Relaxed crystal structures

AlReO4 (P2/c), relaxed in r2SCAN:
{"group": "P2/c", "cell": {"a": 4.488, "b": 5.386, "c": 4.729, "beta": 87.46}, "sites": [["Re", "2e", 0, 0.123, 0.25], ["Al", "2f", 0.5, 0.6244, 0.25], ["O", "4g", 0.267, 0.3685, 0.0854], ["O", "4g", 0.2531, 0.1415, 0.5937]]}

AlAsO4 (Pbcn), relaxed in r2SCAN:
{"group": "Pbcn", "cell": {"a": 4.139, "b": 10.873, "c": 4.621}, "sites": [["Al", "4c", 0, 0.0636, 0.25], ["As", "4c", 0, 0.3237, 0.25], ["O", "8d", 0.234, 0.1914, 0.0854], ["O", "8d", 0.2507, 0.0627, 0.5868]]}

ReTcO4 (P2/c), relaxed in r2SCAN:
{"group": "P2/c", "cell": {"a": 4.781, "b": 5.641, "c": 4.596, "beta": 89.59}, "sites": [["Re", "2e", 0, 0.1081, 0.25], ["Tc", "2f", 0.5, 0.6052, 0.25], ["O", "4g", 0.2429, 0.3598, 0.091], ["O", "4g", 0.2559, 0.1392, 0.5897]]}

GeReO4 (P2/c), relaxed in r2SCAN:
{"group": "P2/c", "cell": {"a": 4.562, "b": 5.532, "c": 4.702, "beta": 88.63}, "sites": [["Re", "2e", 0, 0.1172, 0.25], ["Ge", "2f", 0.5, 0.6324, 0.25], ["O", "4g", 0.271, 0.3814, 0.0783], ["O", "4g", 0.2629, 0.135, 0.587]]}
